Relaxed structures: GaAs0.5625Sb0.4375/In0.5Al0.25Ga0.25P on GaAs(001)

Each layer is strained to the substrate's lattice, and an alloy is one quasirandom cell.

A superlattice of the two layers (Al5As15Ga29In14P24Sb9), relaxed in r2SCAN:
96
Lattice="7.9917 0 0 0 7.9917 0 0 0 35.099" pbc="T T T"
Ga 0.048 0.007 0.768
Ga 3.941 7.967 0.846
Ga 4.018 4.008 0.935
Ga 7.971 3.989 0.888
As 1.98 3.999 2.291
As 1.969 7.987 2.263
Sb 6.018 0.003 2.37
As 6.015 3.969 2.377
Ga 1.988 1.996 3.709
Ga 1.937 5.997 3.677
Ga 6.096 5.891 3.847
Ga 5.996 2.073 3.909
As 0.062 2.01 5.23
As 3.927 2.014 5.231
As 0.079 5.978 5.243
Sb 3.958 5.985 5.291
Ga 0.082 0.004 6.644
Ga 0.103 3.99 6.661
Ga 3.898 0.124 6.761
Ga 3.883 3.879 6.78
As 1.953 0.037 8.215
Sb 6.024 0.047 8.234
As 1.952 3.956 8.222
Sb 6.026 3.954 8.236
Ga 1.987 5.982 9.576
Ga 1.911 2.008 9.693
Ga 5.985 6 9.789
Ga 6.123 1.997 9.912
As 0.088 2.016 11.315
Sb 3.953 2.012 11.303
Sb 0.059 5.99 11.308
Sb 3.92 5.972 11.305
Ga 0.116 0.113 12.805
Ga 3.863 0.001 12.889
Ga 0.041 3.898 12.857
Ga 3.977 3.986 12.966
Sb 6.004 0.034 14.316
As 6.036 3.943 14.298
As 1.969 0.054 14.388
As 1.972 3.955 14.358
Ga 6.101 5.884 15.748
Ga 1.91 5.987 15.711
Ga 2.013 2.024 15.877
Ga 5.971 2.091 15.89
As 7.981 2.014 17.25
Sb 3.996 5.917 17.239
As 0.017 5.974 17.207
As 4.002 2.103 17.34
In 4.026 0.057 18.934
Ga 3.995 3.96 18.916
In 7.989 4.009 18.889
In 7.96 7.975 18.856
P 2.099 3.98 20.289
P 5.889 4.075 20.339
P 1.976 0.014 20.379
P 6.014 7.904 20.477
Al 5.957 5.949 21.807
In 2.038 5.964 21.845
In 2.022 2.029 21.877
In 5.973 2.037 21.858
P 7.876 5.877 23.194
P 4.118 5.997 23.309
P 4.003 1.996 23.438
P 7.988 2.102 23.355
Ga 4.027 4.03 24.672
Ga 7.953 4.036 24.674
In 7.949 7.943 24.684
Al 4.03 7.96 24.684
P 1.997 4.109 25.933
P 5.986 4.008 26.043
P 2.107 7.881 26.04
P 5.875 0.002 26.152
In 2.032 2.036 27.403
Ga 5.955 2.039 27.406
Al 2.032 5.96 27.397
Al 5.962 5.969 27.404
P 7.99 5.991 28.63
P 7.877 1.994 28.75
P 4.002 5.88 28.752
P 4.108 2.106 28.875
Ga 4.046 4.037 30.239
In 7.943 4.032 30.222
In 4.032 7.949 30.231
In 7.947 7.949 30.231
P 2.096 4.004 31.559
P 5.897 4.116 31.729
P 1.995 7.985 31.694
P 5.988 7.864 31.825
In 2.035 2.048 33.136
In 5.965 2.017 33.163
In 2.013 5.944 33.164
Al 5.973 5.967 33.219
P 0.015 2.035 34.64
P 4.073 5.964 34.65
P 7.909 5.953 34.608
P 3.988 2.015 34.727
